Relaxed point defects in Na3SbS4 (P-421c)

Each is one defect in a periodic cell, named by the atoms that it adds and removes. Nearby atoms may have rearranged, and its site needn't be the most stable one. Unless it was free, the lattice is the bulk crystal's, which may come from another functional.

One S vacancy (Na18S23Sb6, charge +2), relaxed in r2SCAN+rVV10:
47
Lattice="7.0673 -7.0673 0 7.0673 0 -7.2731 7.0673 7.0673 7.2731" pbc="T T T"
S 12.654 -5.843 -5.095
S 8.631 -1.12 -5.055
Na 14.018 -3.576 -4.3
Na 10.525 -3.525 -3.89
Sb 7.131 0.116 -3.733
Sb 13.998 -0.008 -3.57
Na 10.799 3.497 -3.421
Na 3.56 -0.021 -3.229
Na 10.511 0.003 -3.049
S 8.401 1.752 -2.631
S 12.786 -1.907 -2.425
S 5.966 -1.262 -2.228
S 15.235 1.327 -2.151
S 8.351 -5.626 -2.133
S 16.486 -2.101 -1.283
S 9.215 -1.962 -1.256
S 11.841 -4.994 -1.24
S 11.824 1.914 -1.146
Na 6.908 -3.584 -0.744
Sb 11.238 -2.861 -0.598
Na 7.307 3.361 -0.597
Na 14.103 3.509 -0.506
Na 13.927 6.85 -0.031
Na 7.116 -0.023 0.11
Sb 10.606 3.493 0.095
Na 3.528 -0.095 0.347
Na 14.141 0.125 0.265
Na 17.607 -0.03 0.521
Na 10.559 0.123 0.862
S 5.059 -2.349 1.155
S 16.122 2.313 1.305
S 12.087 -2.203 1.428
S 9.035 2.322 1.413
S 12.106 4.753 1.38
S 8.419 -1.258 2.405
S 15.662 -1.143 2.371
S 5.414 1.214 2.412
S 12.659 1.279 2.465
Na 14.177 3.603 3.04
Na 7.218 3.576 3.207
Na 10.707 3.482 3.646
Sb 14.16 0.015 3.746
Na 10.547 -0.054 4.274
S 12.875 -1.577 4.918
S 9.366 4.926 5.809
S 11.745 1.935 5.901
Sb 10.558 3.477 7.197

One S vacancy (Na18S23Sb6, charge -2), relaxed in r2SCAN+rVV10:
47
Lattice="7.0673 -7.0673 0 7.0673 0 -7.2731 7.0673 7.0673 7.2731" pbc="T T T"
Sb 10.556 -3.501 -7.173
S 11.992 -2.311 -5.771
S 8.93 1.424 -5.461
S 12.478 -5.983 -4.799
Na 14.142 -3.84 -4.197
Na 17.409 -3.687 -3.754
Sb 7.29 -0.144 -3.796
Na 10.773 -3.731 -3.506
Na 10.565 0.094 -3.269
Na 3.618 0.017 -2.951
S 12.911 -1.488 -2.372
S 8.309 -5.536 -2.272
S 5.703 -1.616 -2.269
S 8.131 1.424 -2.13
S 9.417 -1.997 -1.674
S 11.828 2.048 -1.429
S 11.725 -5.019 -1.217
S 16.427 -2.021 -1.245
Na 7.027 -3.414 -0.681
Na 14.02 -3.654 -0.543
Na 14.117 3.456 -0.541
Na 7.004 -0.154 -0.193
Na 14.079 -0.24 0.022
Sb 10.645 3.517 -0.017
Na 6.978 -6.797 0.083
Sb 10.366 -3.508 0.098
Na 10.528 -0.068 0.296
Na 3.684 -0.003 0.382
Na 17.662 0.028 0.662
S 12.207 -2.258 1.21
S 12.206 4.738 1.245
S 9.252 2.325 1.427
S 16.043 2.434 1.416
S 8.629 -1.413 2.246
S 5.753 1.166 2.17
S 12.68 1.258 2.344
S 15.718 -1.209 2.421
Na 7.022 3.565 3.019
Na 14.157 3.617 3.295
Sb 7.147 -0.098 3.557
Sb 14.165 0.028 3.674
Na 10.774 3.725 3.732
Na 10.654 -0.05 4.051
S 8.373 1.384 4.909
S 12.92 -1.425 5.018
S 11.754 2.012 6.081
S 9.266 5.06 6.109

One S vacancy (Na18S23Sb6, charge +1, atomic moments summing to 0.7 μB), relaxed in r2SCAN+rVV10:
47
Lattice="7.0673 -7.0673 0 7.0673 0 -7.2731 7.0673 7.0673 7.2731" pbc="T T T"
S 12.68 -5.77 -5.058
S 8.61 -1.081 -5.062
Na 13.993 -3.441 -4.073
Na 10.537 -3.543 -3.831
Sb 7.123 0.128 -3.707
Sb 14.076 0.03 -3.611
Na 10.755 3.478 -3.48
Na 3.549 -0.008 -3.171
Na 10.578 -0.032 -3.013
S 8.414 1.722 -2.568
S 5.949 -1.325 -2.287
S 8.296 -5.628 -2.197
S 12.737 -1.715 -2.11
S 9.193 -2.131 -1.269
S 16.473 -2.072 -1.305
S 11.82 -5.207 -1.201
S 11.852 1.969 -1.201
Na 6.931 -3.61 -0.634
Sb 11.246 -3.016 -0.589
Na 14.145 3.503 -0.577
Na 7.277 3.347 -0.539
Na 13.926 6.878 -0.045
Na 7.049 -0.082 0.097
Na 14.113 0.04 0.082
Sb 10.626 3.526 0.056
Na 3.558 -0.054 0.47
Na 17.603 0.008 0.52
Na 10.572 0.058 0.748
S 5.06 -2.337 1.236
S 16.119 2.346 1.32
S 9.09 2.329 1.372
S 12.113 4.782 1.36
S 11.948 -2.342 1.522
S 8.516 -1.235 2.336
S 15.661 -1.162 2.336
S 5.481 1.259 2.331
S 12.646 1.255 2.384
Na 7.131 3.555 3.099
Na 14.157 3.616 3.066
Na 10.623 3.454 3.648
Sb 14.134 -0.004 3.683
Na 10.554 -0.055 4.186
S 12.874 -1.572 4.904
S 8.3 1.498 4.968
S 11.769 1.973 5.93
S 9.393 5.001 5.877
Sb 10.571 3.51 7.231

One Sb vacancy (Na18S24Sb5, charge -5), relaxed in r2SCAN+rVV10:
47
Lattice="7.0673 -7.0673 0 7.0673 0 -7.2731 7.0673 7.0673 7.2731" pbc="T T T"
Sb 10.64 -3.521 -6.828
Na 6.951 -0.093 -5.074
S 11.872 -5.213 -4.994
S 9.418 -1.825 -5.037
Na 13.957 -3.533 -4.493
Na 17.472 -3.493 -3.451
Na 10.503 -3.622 -3.343
Na 3.69 -0.064 -3.156
Na 10.496 0.044 -3.228
S 6.069 -1.485 -2.988
S 8.318 -5.497 -2.426
S 12.824 -1.594 -2.443
S 8.771 1.757 -1.808
S 12.123 2.169 -1.329
S 11.786 -5.122 -1.214
Na 6.763 -3.504 -1.222
S 9.292 -2.222 -1.201
S 16.38 -1.854 -1.212
Na 6.946 -0.148 -0.818
Na 14.127 -3.547 -0.596
Na 14.193 3.984 -0.526
Na 14.082 0.167 -0.068
Sb 10.44 3.391 -0.148
Sb 10.525 -3.678 0.154
Na 10.356 0.049 0.434
Na 3.613 -0.201 0.463
Na 17.654 0.082 0.546
S 5.608 -2.13 0.79
S 15.711 2.184 0.897
S 11.968 4.709 1.223
S 12.061 -2.36 1.331
S 9.186 -4.939 1.628
S 9.255 2.385 1.646
S 15.588 -1.224 2.323
S 5.581 1.195 2.261
S 12.535 1.168 2.333
S 8.725 -1.309 2.376
Na 14.261 3.613 2.749
Na 7.113 3.505 3.231
Sb 7.046 -0.116 3.509
Sb 14.121 0.026 3.634
Na 10.983 3.724 3.814
Na 10.594 0.116 4.248
S 12.858 -1.53 4.854
S 8.186 1.355 4.9
S 9.572 4.98 5.948
S 11.623 2.017 6.02

One interstitial S atom (Na18S25Sb6, charge -2), loosely relaxed in r2SCAN+rVV10:
49
Lattice="7.0673 -7.0673 0 7.0673 0 -7.2731 7.0673 7.0673 7.2731" pbc="T T T"
Sb 10.598 -3.474 -7.227
S 12.904 -5.975 -5.502
S 8.652 -1.168 -4.784
Na 14.055 -3.636 -4.333
Na 10.457 -3.262 -3.615
Sb 6.946 0.155 -3.623
Sb 14.034 -0.044 -3.35
Na 3.427 -0.221 -3.094
Na 10.48 -0.018 -2.814
S 8.426 1.713 -2.573
S 12.156 -5.314 -2.532
S 5.817 -1.662 -2.541
S 8.356 -5.507 -2.304
S 12.736 -1.623 -2.156
S 15.338 1.348 -1.99
S 16.473 -2.11 -1.299
S 11.824 1.922 -1.139
S 9.07 -1.562 -0.996
Na 14.207 -3.655 -0.723
Na 7.089 -3.523 -0.602
S 5.346 1.453 -0.492
Na 14.108 3.47 -0.481
Sb 10.661 -3.291 -0.252
Na 0.452 -0.056 0.004
Sb 10.568 3.468 0.075
Na 13.802 -0.173 0.197
Na 7.109 -0.304 0.338
Na 17.695 0.011 0.466
Na 10.46 0.027 0.767
Na 3.501 0.073 0.92
S 9.105 -4.595 1.077
S 5.059 -2.274 1.349
S 12.072 4.714 1.339
S 16.213 2.362 1.402
S 11.947 -2.182 1.526
S 9.027 2.348 1.458
S 15.582 -1.142 2.33
S 12.584 1.321 2.454
S 8.495 -1.224 2.599
S 5.511 1.244 2.607
Na 6.925 3.649 2.999
Na 14.189 3.63 3.055
Na 10.402 -3.683 3.421
Sb 14.121 0.083 3.714
Na 10.708 3.524 3.65
Na 10.584 -0.091 4.223
S 12.953 -1.388 5.113
S 11.765 2.141 5.912
S 9.293 5.034 6.01

One interstitial S atom (Na18S25Sb6, charge -1, atomic moments summing to 0.6 μB), loosely relaxed in r2SCAN+rVV10:
49
Lattice="7.0673 -7.0673 0 7.0673 0 -7.2731 7.0673 7.0673 7.2731" pbc="T T T"
Sb 10.599 -3.507 -7.216
S 12.974 -5.934 -5.533
S 8.635 -1.21 -4.828
Na 14.011 -3.571 -4.174
Sb 6.991 0.134 -3.684
Na 10.315 -3.207 -3.59
Na 10.468 3.423 -3.607
Sb 14.06 0.012 -3.474
Na 3.418 -0.204 -3.077
Na 10.545 0 -2.909
S 12.072 -5.168 -2.713
S 5.845 -1.537 -2.448
S 8.379 1.559 -2.393
S 8.326 -5.546 -2.254
S 15.357 1.474 -2.184
S 12.838 -1.484 -2.131
S 16.457 -2.04 -1.27
S 9.204 -1.837 -1.172
S 11.816 2.013 -1.188
S 5.16 1.597 -0.664
Na 14.212 -3.574 -0.583
Na 7.091 -3.666 -0.449
Na 14.122 3.477 -0.44
Sb 10.662 -3.402 0.01
Na 7.117 -0.261 0.024
Na 0.358 -0.195 -0.049
Na 13.998 -0.045 0.142
Sb 10.564 3.52 0.088
Na 17.726 0.023 0.506
Na 10.519 0.023 0.642
Na 3.483 0.005 0.841
S 9.122 -4.646 1.311
S 5.075 -2.278 1.324
S 9.011 2.327 1.388
S 16.178 2.337 1.388
S 12.05 4.724 1.415
S 12.009 -2.187 1.568
S 15.592 -1.165 2.356
S 12.599 1.288 2.434
S 8.467 -1.21 2.457
S 5.445 1.248 2.548
Na 6.976 3.587 3.149
Na 14.131 3.597 3.153
Sb 14.113 0.047 3.725
Na 10.602 3.461 3.681
Na 10.572 -0.076 4.173
S 12.919 -1.439 5.091
S 11.778 2.107 5.934
S 9.321 5.002 5.991

S in place of one Na atom (Na17S25Sb6, charge +1), loosely relaxed in r2SCAN+rVV10:
48
Lattice="7.0673 -7.0673 0 7.0673 0 -7.2731 7.0673 7.0673 7.2731" pbc="T T T"
S 8.483 -1.094 -5.073
S 12.593 -5.756 -4.952
Sb 7.019 0.065 -3.653
Na 11.154 -3.618 -3.632
Sb 13.93 -0.048 -3.541
Na 3.478 -0.002 -3.167
Na 10.494 -0.044 -3.228
S 5.76 -1.47 -2.389
S 12.726 -1.463 -2.17
S 8.333 1.298 -2.175
S 8.284 -5.618 -2.142
S 16.446 -2.001 -1.267
S 11.83 2.033 -1.27
S 11.735 -5.19 -1.162
S 9.328 -2.119 -1.162
Na 14.167 -3.586 -0.873
Na 6.884 -3.478 -0.801
Na 14.103 3.477 -0.495
Na 6.777 0.08 -0.055
Na 20.898 -0.091 0.022
Sb 10.579 3.52 0.048
Sb 17.578 3.509 0.009
Sb 10.706 -3.499 0.084
Na 14.231 -0.078 0.1
Na 3.246 -0.095 0.293
Na 10.705 0.012 0.361
Na 17.632 -0.013 0.602
S 12.301 -2.305 1.276
S 4.845 -2.165 1.277
S 16.105 2.277 1.343
S 9.112 2.246 1.364
S 12.099 4.732 1.353
S 7.616 -3.229 1.914
S 9.317 -4.398 1.997
S 8.325 -1.247 2.079
S 15.667 -1.182 2.398
S 5.48 1.244 2.375
S 12.641 1.21 2.401
Na 7.241 3.505 3.071
Na 14.253 3.567 3.055
Sb 14.142 0.001 3.729
Na 10.756 3.535 3.653
Na 3.97 3.703 3.908
Na 10.681 0.055 4.279
S 8.3 1.332 4.917
S 12.902 -1.533 5.001
S 9.296 4.868 5.823
S 11.778 1.984 6.025

S in place of one Na atom (Na17S25Sb6, charge +3), loosely relaxed in r2SCAN+rVV10:
48
Lattice="7.0673 -7.0673 0 7.0673 0 -7.2731 7.0673 7.0673 7.2731" pbc="T T T"
S 12.751 -5.602 -5.004
S 8.62 -1.08 -4.976
S 14.09 -3.516 -4.914
Sb 7.19 0.181 -3.613
Sb 13.93 -0.112 -3.508
Na 3.492 -0.097 -3.365
Na 10.571 -3.551 -3.329
Na 10.643 3.47 -3.342
Na 10.574 0.113 -2.968
S 8.353 1.795 -2.422
S 5.806 -1.108 -2.258
S 8.451 -5.742 -2.249
S 12.698 -1.551 -2.167
S 16.461 -2.073 -1.294
Na 7.018 -3.52 -1.247
S 9.227 -1.789 -1.226
S 11.933 2.062 -1.226
S 11.543 -4.897 -0.939
Na 14.109 -3.486 -0.655
Na 14.236 3.558 -0.671
Na 21.028 -0.059 -0.052
Na 7.29 0.168 0.005
Sb 17.813 3.266 0.025
Na 14.179 0.049 0.067
Sb 10.614 3.525 0.065
Sb 10.409 -3.214 0.177
Na 17.568 -0.132 0.398
Na 3.522 -0.012 0.497
Na 10.794 0.147 0.509
S 5.59 -2.506 1.13
S 8.438 -4.53 1.181
S 9.104 2.236 1.343
S 12.083 4.806 1.397
S 16.404 2.244 1.543
S 11.745 -2.205 1.756
S 15.621 -1.292 2.266
S 5.496 1.089 2.295
S 8.291 -1.515 2.375
S 12.722 1.232 2.377
Na 14.198 3.594 2.733
Na 7.05 3.452 3.026
Na 10.625 3.369 3.613
Sb 14.198 -0.064 3.658
Na 10.683 -0.197 4.102
S 8.354 1.276 4.9
S 12.999 -1.601 4.963
S 11.874 1.802 5.911
S 9.672 4.944 6.117

S in place of one Na atom (Na17S25Sb6, charge -1), relaxed in r2SCAN+rVV10:
48
Lattice="7.0673 -7.0673 0 7.0673 0 -7.2731 7.0673 7.0673 7.2731" pbc="T T T"
S 12.651 -5.687 -4.935
S 8.579 -1.248 -4.898
Na 14.167 -3.402 -4.324
Na 10.562 -3.453 -3.702
Sb 7.131 0.131 -3.675
Na 17.547 -3.485 -3.526
Na 3.569 -0.04 -3.228
Na 10.63 0.025 -3.149
S 8.432 -5.515 -2.483
S 12.939 -1.466 -2.35
S 8.428 1.645 -2.431
S 5.853 -1.174 -2.231
S 11.753 -4.912 -1.379
S 9.39 -1.878 -1.291
S 16.431 -1.942 -1.229
S 11.893 2.327 -1.231
S 13.004 5.895 -0.707
Na 14.15 -3.652 -0.62
Sb 3.725 -3.43 -0.153
Na 7.046 -5.704 -0.086
Na 14.356 -0.164 -0.086
Sb 10.601 -3.41 -0.016
Na 14.27 3.589 0.024
Na 7.234 -0.515 0.06
Sb 10.594 3.681 0.173
Na 3.483 0.041 0.452
Na 10.726 0.135 0.494
Na 17.902 0.021 0.575
S 16.488 2.328 1.219
S 5.119 -2.191 1.255
S 12.185 -2.239 1.277
S 9.012 2.307 1.26
S 9.228 -4.656 1.414
S 12.947 1.4 1.882
S 11.788 4.75 1.9
S 15.721 -1.237 2.3
S 5.544 1.219 2.312
S 8.74 -1.093 2.459
Na 6.983 3.54 3.026
Sb 14.244 0.187 3.383
Sb 7.082 0.079 3.648
Na 10.135 3.507 3.712
Na 13.858 3.651 3.712
Na 10.483 0.163 4.353
S 12.766 -1.39 4.56
S 8.191 1.632 5.014
S 11.944 2.266 5.592
S 9.402 5.092 5.938

S in place of one Na atom (Na17S25Sb6, charge -3), loosely relaxed in r2SCAN+rVV10:
48
Lattice="7.0673 -7.0673 0 7.0673 0 -7.2731 7.0673 7.0673 7.2731" pbc="T T T"
S 12.406 -5.53 -6.291
S 9.149 -1.567 -4.686
Na 14.016 -3.442 -4.453
S 12.083 -5.277 -4.256
Sb 7.383 0.006 -4.035
Sb 14.166 -0.051 -3.643
Na 10.431 3.372 -3.468
Na 10.425 -3.469 -3.366
Na 10.708 -0.035 -3.058
Na 3.628 -0.12 -2.935
S 6.069 -1.485 -2.639
S 8.4 -5.577 -2.407
S 12.953 -1.554 -2.293
S 8.468 1.337 -2.227
S 16.465 -2.076 -1.289
S 12.004 2.117 -1.251
S 11.818 -5.161 -1.132
S 9.37 -2.155 -1.121
Na 7.051 -3.816 -0.679
Na 14.2 -3.705 -0.668
Na 14.255 4.037 -0.361
Na 6.932 -0.212 -0.308
Na 14.166 0.116 -0.029
Sb 10.652 3.516 0.052
Sb 10.624 -3.637 0.183
Na 3.276 -0.184 0.545
Na 10.559 -0.038 0.468
Na 17.47 -0.125 0.558
S 5.26 -2.156 0.939
S 16.034 2.294 0.982
S 12.189 -2.354 1.347
S 9.127 2.284 1.34
S 12.056 4.758 1.442
S 9.123 -4.833 1.524
S 12.73 1.103 2.221
S 15.637 -1.296 2.344
S 5.577 1.152 2.339
S 8.67 -1.24 2.363
Na 14.188 3.499 3.077
Na 7.012 3.486 3.184
Na 10.456 3.803 3.557
Sb 14.167 -0.043 3.681
Na 10.634 0.031 4.112
S 12.882 -1.577 4.894
S 8.276 1.439 4.963
S 11.795 2.25 5.278
S 9.522 4.984 5.914
Sb 10.835 3.346 7.169

S in place of one Na atom (Na17S25Sb6, charge -2, atomic moments summing to 0.6 μB), loosely relaxed in r2SCAN+rVV10:
48
Lattice="7.0673 -7.0673 0 7.0673 0 -7.2731 7.0673 7.0673 7.2731" pbc="T T T"
S 12.541 -5.633 -6.507
S 8.882 -1.503 -4.777
S 12.265 -5.469 -4.466
Na 14.103 -3.429 -4.352
Sb 7.305 0.011 -3.752
Na 10.377 -3.585 -3.67
Sb 14.195 -0.042 -3.621
Na 10.592 3.511 -3.547
Na 10.701 -0.07 -3.128
Na 3.58 -0.143 -2.98
S 8.409 -5.551 -2.454
S 6.017 -1.421 -2.376
S 12.961 -1.56 -2.313
S 8.504 1.379 -2.179
S 16.481 -2.084 -1.303
S 11.857 -5.212 -1.181
S 9.415 -2.2 -1.231
S 12.024 2.134 -1.24
Na 7.125 -3.799 -0.625
Na 14.19 -3.647 -0.593
Na 14.239 4.038 -0.277
Na 6.94 -0.146 -0.048
Na 14.159 0.141 -0.007
Sb 10.658 -3.661 0.1
Sb 10.65 3.515 0.058
Na 3.227 -0.162 0.507
Na 10.595 -0.059 0.451
Na 17.49 -0.137 0.548
S 5.141 -2.22 1.102
S 16.168 2.312 1.066
S 12.196 -2.381 1.306
S 9.109 2.265 1.314
S 9.177 -4.806 1.513
S 12.021 4.766 1.483
S 12.708 1.105 2.224
S 15.616 -1.289 2.314
S 8.686 -1.219 2.348
S 5.599 1.141 2.344
Na 6.996 3.493 3.181
Na 13.966 3.514 3.217
Na 10.278 3.737 3.521
Sb 14.159 -0.041 3.67
Na 10.655 0.049 4.132
S 12.886 -1.572 4.9
S 8.297 1.456 4.99
S 11.83 2.337 5.198
S 9.484 4.984 5.914
Sb 10.843 3.371 7.103

Na in place of one Sb atom (Na19S24Sb5, charge -3, atomic moments summing to 0.6 μB), loosely relaxed in r2SCAN+rVV10:
48
Lattice="7.0673 -7.0673 0 7.0673 0 -7.2731 7.0673 7.0673 7.2731" pbc="T T T"
Na 6.762 0.008 -6.752
S 12.312 -5.612 -4.936
S 8.697 -1.327 -4.938
Na 13.991 -3.61 -4.192
Na 10.557 -3.661 -3.828
Na 7.162 0.336 -3.51
Na 10.342 3.404 -3.518
Na 3.809 -0.1 -3.182
Na 10.475 -0.025 -3.177
S 8.445 -5.537 -2.355
S 5.975 -1.754 -2.367
S 12.841 -1.561 -2.383
S 8.68 1.765 -1.853
S 9.41 -2.159 -1.329
S 12.081 2.115 -1.301
S 11.883 -5.074 -1.218
S 16.467 -1.861 -1.23
Na 7.04 -3.641 -0.594
Na 14.175 -3.493 -0.487
Na 14.152 3.789 -0.434
Na 6.921 -0.029 -0.238
Sb 10.506 3.439 -0.108
Na 14.153 0.165 -0.008
Sb 10.616 -3.581 0.065
Na 10.353 0.073 0.306
Na 3.283 -0.078 0.419
Na 17.678 0.033 0.669
S 4.972 -2.209 1.094
S 15.978 2.294 1.092
S 12.069 4.719 1.224
S 9.071 -4.795 1.362
S 12.073 -2.297 1.396
S 9.266 2.399 1.612
S 8.516 -1.298 2.234
S 15.605 -1.179 2.292
S 5.55 1.169 2.257
S 12.653 1.229 2.339
Na 14.227 3.62 3.02
Na 7.119 3.554 3.25
Sb 7.02 -0.079 3.566
Na 11.038 3.561 3.629
Sb 14.197 0.07 3.666
Na 10.607 -0.032 4.079
S 8.277 1.361 4.889
S 12.957 -1.387 5.012
S 9.439 4.843 5.689
S 11.799 1.848 5.952
Sb 10.6 3.436 7.191

Sb in place of one S atom (Na18S23Sb7, charge -1), loosely relaxed in r2SCAN+rVV10:
48
Lattice="7.0673 -7.0673 0 7.0673 0 -7.2731 7.0673 7.0673 7.2731" pbc="T T T"
Na 7.115 -0.062 -7.2
S 12.017 -2.374 -5.825
S 12.582 -5.997 -4.929
S 8.412 -1.396 -4.849
Na 13.93 -3.552 -3.973
Na 10.33 -3.345 -3.606
Sb 6.975 -0.109 -3.529
Na 10.612 0.147 -3.341
Na 3.486 0.137 -3.139
S 12.946 -1.3 -2.355
S 8.213 -5.636 -2.224
S 5.687 -1.524 -2.166
S 8.24 1.37 -2.232
S 11.842 -4.758 -1.686
S 11.817 2.062 -1.387
S 16.411 -2.017 -1.302
S 9.427 -1.867 -1.315
Na 14.13 -3.612 -0.589
Na 7.079 -3.489 -0.46
Na 14.106 3.492 -0.524
Sb 10.642 -3.495 -0.052
Na 14.146 -0.111 -0.021
Sb 10.59 3.521 -0.032
Na 7.403 -0.101 0.055
Sb 17.615 3.486 0.082
Na 3.888 -0.045 0.172
Na 10.705 -0.028 0.482
Na 17.673 -0.038 0.554
S 12.345 -2.254 1.107
S 9.099 2.281 1.277
S 16.079 2.251 1.349
S 12.096 4.697 1.319
Sb 9.109 -4.981 1.518
S 5.679 1.207 2.148
S 12.6 1.187 2.33
S 8.717 -1.282 2.396
S 15.71 -1.224 2.386
Na 7.059 3.544 2.978
Na 13.965 3.46 3.227
Na 10.757 -3.236 3.585
Sb 14.118 -0.031 3.64
Sb 7.184 0.077 3.557
Na 10.45 3.591 3.68
Na 10.613 0.091 4.214
S 12.869 -1.55 4.924
S 8.348 1.645 4.886
S 11.827 2.024 6.041
S 9.341 4.997 6.023

Sb in place of one Na atom (Na17S24Sb7, charge +4), loosely relaxed in r2SCAN+rVV10:
48
Lattice="7.0673 -7.0673 0 7.0673 0 -7.2731 7.0673 7.0673 7.2731" pbc="T T T"
S 8.6 -1.101 -4.967
S 12.699 -5.567 -4.902
Sb 14.139 -3.49 -4.546
Sb 7.182 0.167 -3.629
Sb 14.009 -0.084 -3.533
Na 10.297 -3.592 -3.432
Na 10.973 3.535 -3.404
Na 3.485 -0.072 -3.253
Na 10.59 0.065 -3.104
S 12.904 -2.097 -2.685
S 8.275 2.151 -2.673
S 8.392 -5.668 -2.318
S 5.877 -1.084 -2.193
S 15.319 1.2 -2.126
S 16.417 -2.259 -1.383
S 9.347 -1.781 -1.301
S 11.682 -4.923 -1.161
S 11.894 1.922 -1.202
Na 7.055 -3.507 -1.085
Na 14.187 3.598 -0.533
Na 14.064 -3.48 -0.275
Sb 10.499 -3.317 0.04
Na 7.167 0.001 0.121
Sb 10.572 3.414 0.062
Na 14.104 0.195 0.255
Na 17.48 -0.108 0.355
Na 3.501 0.02 0.42
Na 10.702 0.049 0.623
S 5.47 -2.376 1.034
S 8.675 -4.61 1.064
S 9.01 2.168 1.336
S 16.32 2.339 1.442
S 12.004 4.76 1.368
S 11.962 -2.287 1.51
S 15.589 -1.27 2.256
S 8.496 -1.367 2.422
S 5.52 1.151 2.375
S 12.61 1.223 2.421
Na 14.116 3.562 2.849
Na 7.179 3.481 3.204
Na 10.662 3.42 3.637
Sb 14.149 -0.05 3.652
Na 10.661 -0.122 4.198
S 12.978 -1.572 5.007
S 11.844 1.86 5.919
S 9.581 4.977 5.995
Na 14.027 0.066 7.167
Sb 10.724 3.389 7.252

Sb in place of one Na atom (Na17S24Sb7, charge +2), relaxed in r2SCAN+rVV10:
48
Lattice="7.0673 -7.0673 0 7.0673 0 -7.2731 7.0673 7.0673 7.2731" pbc="T T T"
S 12.727 -5.809 -5.007
S 8.644 -1.217 -4.967
Sb 14.123 -3.527 -4.408
Sb 7.151 -0.011 -3.637
Sb 14.039 0.035 -3.575
Na 10.388 -3.481 -3.514
Na 10.811 3.5 -3.514
Na 3.511 -0.011 -3.207
Na 10.597 0.049 -3.05
S 12.841 -1.586 -2.364
S 8.3 1.641 -2.414
S 8.351 -5.623 -2.314
S 5.812 -1.354 -2.3
S 15.371 1.418 -2.261
S 16.437 -2.139 -1.373
S 11.707 -4.927 -1.251
S 9.295 -1.87 -1.258
S 11.877 1.99 -1.258
Na 7.052 -3.544 -0.863
Na 14.094 -3.491 -0.455
Na 14.168 3.537 -0.508
Sb 10.529 -3.373 0.038
Na 7.155 0.063 0.005
Sb 17.737 3.42 -0.016
Sb 10.588 3.485 0.016
Na 14.12 0.043 0.078
Na 17.59 -0.084 0.422
Na 3.541 0.025 0.466
Na 10.664 0.062 0.565
S 5.304 -2.407 1.191
S 8.873 -4.64 1.272
S 9.049 2.265 1.314
S 12.071 4.74 1.342
S 12.018 -2.273 1.437
S 16.269 2.305 1.408
S 8.47 -1.24 2.35
S 15.639 -1.242 2.291
S 5.515 1.232 2.316
S 12.641 1.206 2.344
Na 14.091 3.534 2.973
Na 7.128 3.526 3.151
Sb 14.153 -0.028 3.638
Na 10.594 3.469 3.615
Na 10.628 -0.083 4.176
S 12.96 -1.545 4.976
S 11.841 1.928 5.911
S 9.498 5.005 6.011
Na 14.095 -0.045 7.208

Sb in place of one Na atom (Na17S24Sb7, charge +3, atomic moments summing to 0.7 μB), loosely relaxed in r2SCAN+rVV10:
48
Lattice="7.0673 -7.0673 0 7.0673 0 -7.2731 7.0673 7.0673 7.2731" pbc="T T T"
S 12.694 -5.704 -4.952
S 8.623 -1.147 -4.97
Sb 14.135 -3.511 -4.48
Sb 7.163 0.082 -3.633
Na 10.372 -3.566 -3.485
Sb 14.037 -0.032 -3.547
Na 10.902 3.484 -3.445
Na 3.498 -0.079 -3.283
Na 10.606 0.031 -3.085
S 8.279 1.923 -2.559
S 12.887 -1.872 -2.529
S 8.389 -5.652 -2.335
S 5.853 -1.208 -2.229
S 15.349 1.292 -2.165
S 16.439 -2.236 -1.378
S 9.321 -1.82 -1.287
S 11.717 -4.901 -1.216
S 11.906 1.939 -1.198
Na 7.066 -3.523 -0.969
Na 14.188 3.603 -0.532
Na 14.085 -3.457 -0.321
Sb 10.516 -3.339 0.035
Na 7.134 0.036 0.071
Sb 10.59 3.437 0.06
Na 14.089 0.196 0.188
Na 17.507 -0.092 0.363
Na 3.522 0.025 0.405
Na 10.668 0.037 0.612
S 8.786 -4.641 1.141
S 5.356 -2.377 1.109
S 9.033 2.211 1.346
S 16.282 2.338 1.413
S 12.026 4.762 1.376
S 11.979 -2.287 1.496
S 15.574 -1.251 2.238
S 8.5 -1.288 2.385
S 5.519 1.195 2.372
S 12.606 1.229 2.404
Na 14.118 3.566 2.899
Na 7.161 3.504 3.191
Sb 14.143 -0.034 3.644
Na 10.655 3.383 3.639
Na 10.638 -0.126 4.174
S 12.965 -1.55 4.999
S 11.849 1.881 5.928
S 9.537 4.97 5.956
Na 14.04 0.084 7.188
Sb 10.694 3.411 7.244

Sb in place of one Na atom (Na17S24Sb7, charge +1, atomic moments summing to 0.7 μB), loosely relaxed in r2SCAN+rVV10:
48
Lattice="7.0673 -7.0673 0 7.0673 0 -7.2731 7.0673 7.0673 7.2731" pbc="T T T"
S 8.606 -1.237 -5.024
S 12.608 -5.909 -4.912
Sb 14.055 -3.678 -4.338
Sb 7.129 -0.091 -3.632
Sb 14.048 0.049 -3.572
Na 10.421 -3.476 -3.49
Na 3.538 0.013 -3.127
Na 10.59 0.056 -3.085
S 8.276 1.542 -2.381
S 8.344 -5.595 -2.293
S 5.823 -1.512 -2.338
S 12.819 -1.365 -2.192
S 11.847 -4.967 -1.416
S 16.431 -2.118 -1.391
S 9.371 -1.862 -1.291
S 11.865 2.029 -1.303
Na 7.116 -3.509 -0.771
Na 14.094 -3.492 -0.516
Na 14.175 3.556 -0.55
Sb 10.614 -3.452 0.018
Na 7.163 -0.004 -0.015
Sb 17.73 3.437 0.023
Sb 10.589 3.501 -0.008
Na 14.101 0.034 0.06
Na 17.592 -0.076 0.432
Na 3.535 0.083 0.434
Na 10.684 0.011 0.503
S 5.235 -2.412 1.296
S 9.077 2.263 1.296
S 12.073 4.739 1.324
S 8.631 -4.656 1.397
S 12.182 -2.235 1.352
S 16.236 2.29 1.393
S 15.691 -1.211 2.341
S 5.526 1.235 2.283
S 8.43 -1.302 2.38
S 12.641 1.225 2.357
Na 14.106 3.519 3.007
Na 7.103 3.555 3.053
Na 3.711 3.545 3.648
Na 10.612 3.472 3.629
Sb 14.16 -0.011 3.651
Na 10.616 -0.062 4.143
S 8.338 1.498 4.937
S 12.956 -1.507 4.997
S 11.861 1.944 5.966
S 9.502 5.01 6.019
Na 14.077 0.06 7.256
